Relaxed structures: I41md TaAs(001) on Pm-3n V3Si(100)

9 cells of TaAs(001) on 5 of V3Si(100), with [100] along [012]; the film is strained by +1.3% and +1.3% in the plane and −0.9% along its normal. The learned potential PET-MAD placed the film on the substrate, for up to three pairs of terminations. DFT then relaxed up to 6 Å on each side of the interface, with the rest of the substrate held and the rest of the film rigid, and the same atoms of each slab alone.

The interface (36 As, 25 Si, 36 Ta and 75 V atoms), relaxed in r2SCAN+rVV10:
172
Lattice="4.6735 9.3469 0 -9.3469 4.6735 0 0 0 35.84" pbc="T T F"
V -0.003 2.335 6.952
V -4.676 7.009 6.952
V -0.003 7.009 6.952
V -4.676 11.682 6.952
V -0.003 11.682 6.952
Si -0.001 0.001 8.043
Si -4.674 4.674 8.043
Si -0.001 4.674 8.043
Si -4.674 9.348 8.043
Si -0.001 9.348 8.043
V -2.337 1.22 8.095
V -2.337 3.453 8.084
V -7.011 5.893 8.095
V -2.337 5.893 8.095
V 2.336 5.893 8.095
V -7.01 8.126 8.084
V -2.337 8.127 8.084
V 2.337 8.127 8.084
V -2.337 10.567 8.095
V -2.337 12.8 8.084
V -4.672 2.338 9.089
V 0.002 2.338 9.089
V -4.672 7.012 9.089
V 0.002 7.012 9.089
V -4.672 11.685 9.089
Si -2.336 2.339 10.389
V -8.167 4.675 10.361
V -5.849 4.676 10.361
V -3.494 4.675 10.361
V -1.175 4.676 10.361
V 1.18 4.676 10.361
Si -7.009 7.013 10.389
Si -2.336 7.013 10.389
Si 2.338 7.013 10.389
V -5.849 9.349 10.361
V -3.494 9.349 10.361
V -1.176 9.349 10.361
V 1.18 9.349 10.361
V 3.498 9.349 10.361
Si -2.336 11.686 10.389
V -4.671 2.337 11.527
V 0.002 2.337 11.527
V -4.671 7.01 11.527
V 0.002 7.01 11.527
V -4.671 11.684 11.527
Si 0.002 4.675 12.639
V -2.338 3.503 12.683
Si -4.675 4.672 12.682
V -7.021 5.815 12.678
V -2.351 5.844 12.665
V 2.341 5.846 12.684
V -6.992 8.179 12.664
V -2.322 8.208 12.678
V 2.346 8.186 12.681
Si -4.668 9.35 12.682
Si 0.001 9.357 12.697
V -2.345 10.531 12.716
V 2.33 10.511 12.682
V -2.325 12.839 12.714
Si -4.671 14.012 12.697
V -4.684 2.344 13.901
V -0.012 2.333 13.858
V -4.672 7.011 13.851
V 0.015 7.016 13.858
V -4.66 11.678 13.901
V 1.204 4.65 14.897
V -1.201 4.699 14.897
Si -6.999 6.951 14.918
Si -2.345 7.072 14.918
Si -2.345 2.385 15.009
V -5.83 4.655 15.014
V -3.502 4.692 14.999
Si 2.348 6.964 15.009
V -5.842 9.331 14.999
V 1.185 9.334 15.029
V -3.514 9.368 15.014
V 3.491 9.362 15.028
V -8.201 4.64 15.054
V -1.143 9.383 15.053
Si -2.335 11.685 15.065
V -0.052 2.311 16.304
V 0.054 7.038 16.305
V -4.665 2.398 16.381
V -4.672 7.012 16.363
V -4.68 11.625 16.381
Si 0.001 4.675 16.973
V -2.198 5.861 17.058
V -7.147 8.162 17.058
V 2.453 8.173 17.203
V 2.221 10.523 17.204
Si -0.013 0.03 17.342
Si -4.59 4.759 17.259
V -7.031 5.845 17.278
V -2.313 8.177 17.278
Si -4.755 9.265 17.259
Si 0.014 9.32 17.342
V -7.012 3.52 17.353
V -2.333 10.504 17.353
V -2.278 3.541 17.502
V 2.28 5.808 17.503
Ta -4.679 3.025 19.21
Ta -4.669 11 19.21
Ta -0.001 4.676 19.394
Ta -3.212 6.167 19.377
Ta -6.137 7.858 19.377
Ta -1.374 1.53 19.458
Ta 1.372 7.821 19.457
Ta -7.881 4.744 19.619
Ta -1.468 9.281 19.619
As -2.338 11.687 20.14
As -2.354 3.849 20.247
As 2.352 5.503 20.247
As 0.875 2.455 20.329
As -5.494 5.419 20.285
As -0.877 6.897 20.329
As 3.792 8.487 20.349
As -3.854 8.606 20.286
As 0.88 10.211 20.349
Ta -0.791 3.114 22.249
Ta -3.9 4.667 22.23
Ta 0.788 6.237 22.249
Ta -5.449 9.358 22.23
Ta -0.806 10.905 22.218
Ta -3.87 12.466 22.218
Ta -6.995 6.242 22.275
Ta -2.355 7.782 22.276
Ta 2.335 9.349 22.299
As 0.01 0.779 23.19
As -3.134 2.351 23.196
As -6.226 3.886 23.181
As 1.56 3.911 23.191
As -1.562 5.44 23.191
As -4.675 7.012 23.185
As 3.131 7 23.196
As -0.013 8.572 23.19
As -3.123 10.138 23.181
Ta 0.778 2.339 25.125
Ta -2.338 3.897 25.125
Ta -5.453 5.455 25.125
Ta 2.336 5.455 25.125
Ta -0.78 7.012 25.125
Ta -3.895 8.57 25.125
Ta 3.894 8.57 25.125
Ta 0.778 10.128 25.125
Ta -2.338 11.686 25.125
As -1.558 1.56 26.087
As -4.674 3.118 26.087
As -7.79 4.675 26.087
As 0 4.675 26.087
As -3.116 6.233 26.087
As -6.232 7.791 26.087
As 1.557 7.791 26.087
As -1.558 9.349 26.087
As -4.674 10.907 26.087
Ta -0.003 0.773 28.083
Ta -3.118 2.331 28.083
Ta -6.234 3.889 28.083
Ta 1.555 3.889 28.083
Ta -1.561 5.447 28.083
Ta -4.676 7.005 28.083
Ta 3.113 7.005 28.083
Ta -0.003 8.562 28.083
Ta -3.118 10.12 28.083
As -0.783 3.111 29.026
As -3.899 4.668 29.026
As -7.014 6.226 29.026
As 0.775 6.226 29.026
As -2.341 7.784 29.026
As -5.457 9.342 29.026
As 2.332 9.342 29.026
As -0.783 10.9 29.026
As -3.899 12.457 29.026

The slab of Pm-3n V3Si(100) alone (25 Si and 75 V atoms), relaxed in r2SCAN+rVV10:
100
Lattice="4.6735 9.3469 0 -9.3469 4.6735 0 0 0 24" pbc="T T F"
V -0.003 2.335 6.842
V -4.676 7.009 6.842
V -0.003 7.009 6.842
V -4.676 11.682 6.842
V -0.003 11.682 6.842
Si -0.001 0.001 7.933
Si -4.674 4.674 7.933
Si -0.001 4.674 7.933
Si -4.674 9.348 7.933
Si -0.001 9.348 7.933
V -2.337 1.22 7.985
V -2.337 3.453 7.974
V -7.011 5.893 7.985
V -2.337 5.893 7.985
V 2.336 5.893 7.985
V -7.01 8.126 7.974
V -2.337 8.127 7.974
V 2.337 8.127 7.974
V -2.337 10.567 7.985
V -2.337 12.8 7.974
V -4.672 2.338 8.979
V 0.002 2.338 8.979
V -4.672 7.012 8.979
V 0.002 7.012 8.979
V -4.672 11.685 8.979
Si -2.336 2.339 10.28
V -8.167 4.675 10.252
V -5.849 4.676 10.252
V -3.494 4.675 10.252
V -1.175 4.676 10.252
V 1.18 4.676 10.252
Si -7.009 7.013 10.28
Si -2.336 7.013 10.28
Si 2.338 7.013 10.28
V -5.849 9.349 10.252
V -3.494 9.349 10.252
V -1.176 9.349 10.252
V 1.18 9.349 10.252
V 3.498 9.349 10.252
Si -2.336 11.686 10.28
V -4.671 2.337 11.417
V 0.002 2.337 11.417
V -4.671 7.01 11.417
V 0.002 7.01 11.417
V -4.671 11.684 11.417
V -6.995 3.508 12.583
V -2.323 3.506 12.582
Si -9.345 4.676 12.58
Si -4.671 4.673 12.581
Si 0.002 4.674 12.581
V -7.019 5.842 12.582
V -2.348 5.84 12.587
V 2.328 5.843 12.582
V -6.994 8.182 12.585
V -2.323 8.181 12.581
V 2.352 8.181 12.585
Si -4.671 9.349 12.582
Si 0.002 9.347 12.58
V -2.347 10.514 12.584
V 2.326 10.516 12.587
V -4.672 2.335 13.754
V 0.003 2.339 13.756
V -4.671 7.011 13.751
V 0.001 7.01 13.756
V -4.669 11.688 13.753
Si -2.335 2.333 14.876
V -8.176 4.668 14.9
V -5.835 4.683 14.906
V -3.518 4.662 14.906
V -1.156 4.68 14.902
V 1.163 4.67 14.903
Si -7.007 7.018 14.871
Si -2.336 7.004 14.872
Si 2.34 7.017 14.873
V -3.506 9.34 14.906
V 1.152 9.339 14.906
V -5.825 9.36 14.907
V -1.166 9.353 14.9
V 3.526 9.358 14.905
Si -2.334 11.685 14.87
V 0.012 2.34 16.226
V -4.673 7.012 16.23
V -0.007 7.009 16.224
V -4.656 11.689 16.227
V -0.01 11.68 16.229
V -7.014 3.587 17.084
V -2.338 3.626 17.073
V -2.332 5.722 17.082
V 2.345 5.737 17.074
V -6.998 5.761 17.077
V -7.009 8.296 17.08
V -2.344 8.26 17.077
V 2.337 8.313 17.079
V -2.33 10.437 17.085
V 2.341 10.375 17.076
Si -9.326 4.681 17.243
Si -4.682 4.671 17.245
Si 0.006 4.675 17.246
Si -0.017 9.341 17.243
Si -4.662 9.351 17.245

The strained slab of I41md TaAs(001) alone (36 As and 36 Ta atoms), relaxed in r2SCAN+rVV10:
72
Lattice="4.6735 9.3469 0 -9.3469 4.6735 0 0 0 23.04" pbc="T T F"
As -0.786 3.11 6.719
As -3.902 4.668 6.72
As -7.017 6.226 6.72
As 0.772 6.226 6.719
As -2.344 7.784 6.72
As -5.459 9.342 6.72
As 2.33 9.342 6.719
As -0.786 10.899 6.72
As -3.902 12.457 6.72
Ta -0.008 0.773 7.762
Ta -3.123 2.33 7.762
Ta -6.239 3.888 7.763
Ta 1.55 3.889 7.762
Ta -1.565 5.446 7.763
Ta -4.681 7.004 7.763
Ta 3.108 7.004 7.762
Ta -0.007 8.562 7.762
Ta -3.123 10.12 7.763
Ta -0.784 3.116 9.51
Ta -3.899 4.674 9.511
Ta -7.015 6.231 9.511
Ta 0.774 6.231 9.51
Ta -2.342 7.789 9.511
Ta -5.457 9.347 9.511
Ta 2.332 9.347 9.51
Ta -0.784 10.905 9.511
Ta -3.899 12.462 9.511
As -0.005 0.778 10.456
As -3.121 2.336 10.456
As -6.236 3.894 10.456
As 1.553 3.894 10.456
As -1.563 5.452 10.456
As -4.679 7.009 10.456
As 3.11 7.009 10.456
As -0.005 8.567 10.456
As -3.121 10.125 10.456
Ta 0.774 2.336 12.352
Ta -2.341 3.894 12.352
Ta -5.457 5.452 12.352
Ta 2.332 5.452 12.352
Ta -0.784 7.01 12.352
Ta -3.899 8.567 12.352
Ta 3.89 8.567 12.352
Ta 0.774 10.125 12.352
Ta -2.341 11.683 12.352
As -1.562 1.557 13.314
As -4.678 3.115 13.314
As -7.793 4.673 13.314
As -0.004 4.673 13.314
As -3.12 6.23 13.314
As -6.235 7.788 13.314
As 1.554 7.788 13.314
As -1.562 9.346 13.314
As -4.677 10.904 13.314
Ta -0.007 0.771 15.31
Ta -3.122 2.328 15.31
Ta -6.238 3.886 15.31
Ta 1.551 3.886 15.31
Ta -1.564 5.444 15.31
Ta -4.68 7.002 15.31
Ta 3.109 7.002 15.31
Ta -0.007 8.56 15.31
Ta -3.122 10.117 15.31
As -0.787 3.108 16.253
As -3.902 4.666 16.253
As -7.018 6.223 16.253
As 0.771 6.223 16.253
As -2.345 7.781 16.253
As -5.46 9.339 16.253
As 2.329 9.339 16.253
As -0.787 10.897 16.253
As -3.902 12.455 16.253

The interface (36 As, 25 Si, 36 Ta and 75 V atoms), relaxed in r2SCAN+rVV10:
172
Lattice="4.6735 9.3469 0 -9.3469 4.6735 0 0 0 34.56" pbc="T T F"
Si -2.34 2.335 6.594
V -8.304 4.669 6.613
V -5.721 4.669 6.615
V -3.63 4.669 6.613
V -1.048 4.669 6.615
V 1.043 4.669 6.613
Si -7.014 7.008 6.594
Si -2.34 7.008 6.594
Si 2.333 7.008 6.594
V -5.721 9.343 6.615
V -3.63 9.342 6.613
V -1.048 9.343 6.615
V 1.043 9.342 6.613
V 3.626 9.343 6.615
Si -2.34 11.682 6.594
V -0.002 2.336 7.576
V -4.675 7.01 7.576
V -0.002 7.01 7.576
V -4.675 11.683 7.576
V -0.002 11.683 7.576
V -7.012 3.516 8.861
V -2.339 3.516 8.861
Si -4.676 4.672 8.893
Si -0.002 4.672 8.893
V -7.015 5.828 8.864
V -2.341 5.828 8.864
V 2.332 5.828 8.864
V -7.012 8.189 8.861
V -2.339 8.189 8.861
V 2.335 8.189 8.861
Si -4.676 9.345 8.893
Si -0.002 9.345 8.893
Si 4.671 9.345 8.893
V -2.341 10.501 8.864
V 2.332 10.501 8.864
V -4.673 2.336 9.988
V 0.001 2.336 9.988
V -4.673 7.009 9.988
V 0.001 7.009 9.988
V -4.673 11.683 9.988
Si -2.337 2.337 11.167
V -8.179 4.673 11.167
V -5.842 4.673 11.167
V -3.505 4.673 11.167
V -1.168 4.673 11.167
V 1.168 4.673 11.167
Si -7.01 7.01 11.167
Si -2.337 7.01 11.167
Si 2.337 7.01 11.167
V -5.842 9.347 11.167
V -3.505 9.347 11.167
V -1.168 9.347 11.167
V 1.168 9.347 11.167
V 3.505 9.347 11.167
Si -2.337 11.684 11.167
V -0.008 2.336 12.335
V -4.677 2.371 12.324
V -4.676 7.035 12.338
V -4.681 11.665 12.323
V 0.003 6.979 12.41
Si 0.08 9.304 13.383
V -2.289 1.162 13.494
V -6.999 3.539 13.464
V -2.35 3.544 13.504
Si -4.683 4.729 13.505
Si -0.017 4.682 13.541
V -7.036 5.855 13.514
V 2.361 8.093 13.523
V -7.033 8.186 13.503
V -2.319 8.188 13.495
Si -4.67 9.356 13.484
V -2.36 10.533 13.463
Si -4.664 14.014 13.493
V 2.313 5.839 13.567
V -2.322 5.926 13.564
V -4.584 2.428 14.612
V -0.082 2.316 14.661
V -4.724 7.02 14.694
V -4.667 11.676 14.664
V -0.041 7.014 15.002
V -1.146 9.72 15.436
V -5.926 9.281 15.707
V 1.215 9.356 15.717
Si -2.326 2.322 15.839
V -3.481 4.728 15.819
V -1.164 4.68 15.825
Si -7.173 6.961 15.767
V 3.471 9.234 15.782
Si -2.294 11.868 15.756
V -8.284 4.648 15.888
V -5.806 4.764 15.944
Si -2.454 7.097 15.939
V -3.494 9.45 15.853
Si 2.393 6.901 15.965
V 1.054 4.571 16.283
V -4.528 2.589 16.908
V -0.179 1.929 16.999
V -5.022 7.302 16.994
V -4.417 11.262 16.973
V -0.819 8.756 17.092
Ta 0.02 6.675 18.185
Ta -1.788 3.733 18.28
Ta 1.71 9.985 18.286
Ta -7.491 6.728 18.421
Ta -6.277 9.905 18.384
Ta -1.808 11.397 18.364
Ta -4.592 5.201 18.497
Ta -3.1 8.382 18.499
Ta -4.795 13.196 18.478
As 0.721 4.341 19.163
As -2.287 6.054 19.342
As 2.25 7.58 19.309
As -0.721 1.493 19.377
As -4.009 2.824 19.359
As -7.015 4.405 19.364
As -0.695 9.178 19.44
As -4.023 10.703 19.419
As -5.356 7.628 19.459
Ta -0.765 5.218 21.246
Ta -2.355 2.142 21.266
Ta -5.48 3.665 21.323
Ta -8.55 5.266 21.305
Ta -3.854 6.805 21.343
Ta -7.06 8.354 21.262
Ta 0.794 8.353 21.328
Ta -2.359 9.912 21.313
Ta -5.512 11.503 21.316
As -0.016 2.916 22.25
As -3.115 4.456 22.239
As -6.22 6.031 22.247
As 1.531 6.003 22.233
As 3.114 9.167 22.239
As -1.533 7.566 22.256
As -4.713 9.149 22.257
As -0.011 10.692 22.262
As -3.151 12.257 22.254
Ta -0.789 1.351 24.189
Ta -3.905 2.909 24.189
Ta -7.02 4.466 24.189
Ta 0.769 4.466 24.189
Ta -2.347 6.024 24.189
Ta -5.463 7.582 24.189
Ta 2.326 7.582 24.189
Ta -0.789 9.14 24.189
Ta -3.905 10.698 24.189
As -1.567 3.687 25.151
As -4.683 5.245 25.151
As -7.799 6.803 25.151
As -0.01 6.803 25.151
As -3.125 8.361 25.151
As -6.241 9.918 25.151
As 1.548 9.918 25.151
As -1.567 11.476 25.151
As -4.683 13.034 25.151
Ta -0.012 2.901 27.147
Ta -3.128 4.459 27.147
Ta -6.243 6.016 27.147
Ta 1.546 6.016 27.147
Ta -1.57 7.574 27.147
Ta -4.686 9.132 27.147
Ta 3.104 9.132 27.147
Ta -0.012 10.69 27.147
Ta -3.128 12.248 27.147
As -2.35 2.122 28.09
As -5.466 3.68 28.09
As -8.581 5.238 28.09
As -0.792 5.238 28.09
As -3.908 6.796 28.09
As -7.024 8.354 28.09
As 0.765 8.354 28.09
As -2.35 9.911 28.09
As -5.466 11.469 28.09
